Relaxed structures from a DFT study of atomic H adsorbed on β-Si3N4(0001) with 6.0 OH and 6.0 NH per nm²

They can include metastable forms and reference structures, such as a clean host or a free molecule. Learned potentials proposed many of the starting structures, and made any amorphous part.

A slab (H37N60O9Si45, net moment 1 μB), relaxed in r2SCAN+rVV10 with the first 60 atoms held:
151
Lattice="13.1581 0 0 -6.5791 11.3953 0 0 0 25" pbc="T T F"
H 10.91 0.98 5
H 6.86 1.36 5
H 1.97 1.46 5
H 4.33 4.78 5
H 0.28 5.16 5
H 8.55 5.26 5
H -2.25 8.57 5
H 6.86 8.96 5
H 1.97 9.06 5
H 4.55 1.87 5.36
H -0.66 2.73 5.36
H 9.27 3 5.36
H -2.03 5.66 5.36
H 5.92 6.52 5.36
H 2.69 6.8 5.36
H 4.55 9.46 5.36
H -0.66 10.32 5.36
H -3.89 10.6 5.36
N 8.77 0 6.2
Si 10.49 0.21 6.2
Si 7.73 1.38 6.2
Si 1.52 2.21 6.2
N -0.2 2.39 6.2
N 4.61 2.43 6.2
N 8.75 2.78 6.2
N 2.19 3.8 6.2
Si 3.91 4.01 6.2
Si 1.15 5.18 6.2
Si 8.1 6.01 6.2
N -1.97 6.22 6.2
N 6.38 6.19 6.2
N 2.17 6.58 6.2
N 8.768 7.6 6.2
Si -2.67 7.81 6.2
Si 7.73 8.98 6.2
Si 1.52 9.8 6.2
N -0.2 9.99 6.2
N 4.61 10.02 6.2
N -4.41 10.38 6.2
N 4.39 0 7.65
N 10.98 1.02 7.65
N 1.97 1.37 7.65
N 6.78 1.41 7.65
Si 5.06 1.59 7.65
Si -1.15 2.42 7.65
Si 9.25 3.59 7.65
N -2.19 3.8 7.65
N 4.41 4.82 7.65
N 0.2 5.2 7.65
N 8.55 5.17 7.65
Si -1.52 5.39 7.65
Si 5.43 6.22 7.65
Si 2.67 7.38 7.65
N 4.39 7.6 7.65
N -2.17 8.62 7.65
N 1.97 8.97 7.65
N 6.78 9 7.65
Si 5.06 9.19 7.65
Si -1.15 10.02 7.65
Si -3.91 11.18 7.65
N 8.771 0.001 9.122
Si 10.491 0.199 9.1
Si 7.739 1.392 9.099
Si 1.506 2.208 9.099
N -0.22 2.396 9.101
N 4.613 2.408 9.101
N 8.765 2.793 9.101
N 2.194 3.798 9.12
Si 3.915 3.997 9.099
Si 1.16 5.187 9.099
Si 8.085 6.008 9.1
N -1.965 6.209 9.101
N 6.359 6.196 9.102
N 2.185 6.588 9.101
N -4.385 7.597 9.12
Si -2.665 7.797 9.099
Si 7.739 8.986 9.1
Si 1.505 9.807 9.1
N -0.221 9.995 9.102
N 4.613 10.007 9.101
N -4.393 10.387 9.102
N 0.22 5.225 10.55
N 10.994 0.995 10.551
N 1.943 1.376 10.552
N 6.799 1.429 10.552
Si 5.079 1.588 10.566
Si -1.165 2.405 10.564
Si 9.244 3.605 10.564
N 4.416 4.793 10.551
N 8.522 5.175 10.551
Si -1.5 5.386 10.564
Si 5.415 6.203 10.566
Si 2.665 7.403 10.565
N -2.163 8.592 10.552
N 1.943 8.973 10.55
N 6.799 9.024 10.551
Si 5.078 9.185 10.565
Si -1.164 10.002 10.566
Si -3.914 11.201 10.566
N 4.386 0 10.665
N -2.193 3.799 10.662
N 4.386 7.597 10.665
Si 10.47 0.223 12.018
Si 7.733 1.36 12.018
Si 1.535 2.218 12.018
N -0.168 2.419 11.97
N 4.568 2.446 11.971
N 8.759 2.734 11.97
Si 3.89 4.021 12.018
Si 1.151 5.157 12.018
Si 8.116 6.015 12.018
N -2.012 6.242 11.969
N 6.412 6.215 11.972
N 2.176 6.532 11.971
Si -2.689 7.817 12.018
Si 7.731 8.955 12.018
Si 1.537 9.815 12.018
N -0.166 10.013 11.971
N 4.569 10.042 11.971
N -4.403 10.33 11.97
N 8.772 0 12.143
N 2.192 3.798 12.143
N -4.386 7.596 12.144
H 4.117 1.822 12.64
H 9.526 2.646 12.636
H -0.475 3.128 12.636
H -2.471 5.621 12.635
H 2.943 6.444 12.637
H 6.106 6.925 12.637
H 4.108 9.422 12.637
H -3.638 10.252 12.641
H -0.481 10.716 12.641
H 1.857 0.444 13.265
O 10.924 1.09 13.323
O 6.761 1.326 13.328
O 2.051 1.392 13.327
H 11.842 1.396 13.259
H 6.036 1.968 13.267
H 8.445 4.241 13.262
O 4.342 4.889 13.323
O 0.172 5.116 13.322
H 5.261 5.195 13.259
O 8.641 5.189 13.323
H -0.551 5.759 13.259
H 1.866 8.04 13.261
O -2.231 8.675 13.328
O 6.752 8.914 13.323
H -1.313 8.983 13.263
O 2.063 8.988 13.323
H 6.029 9.558 13.259
H -2.2 11.391 13.99
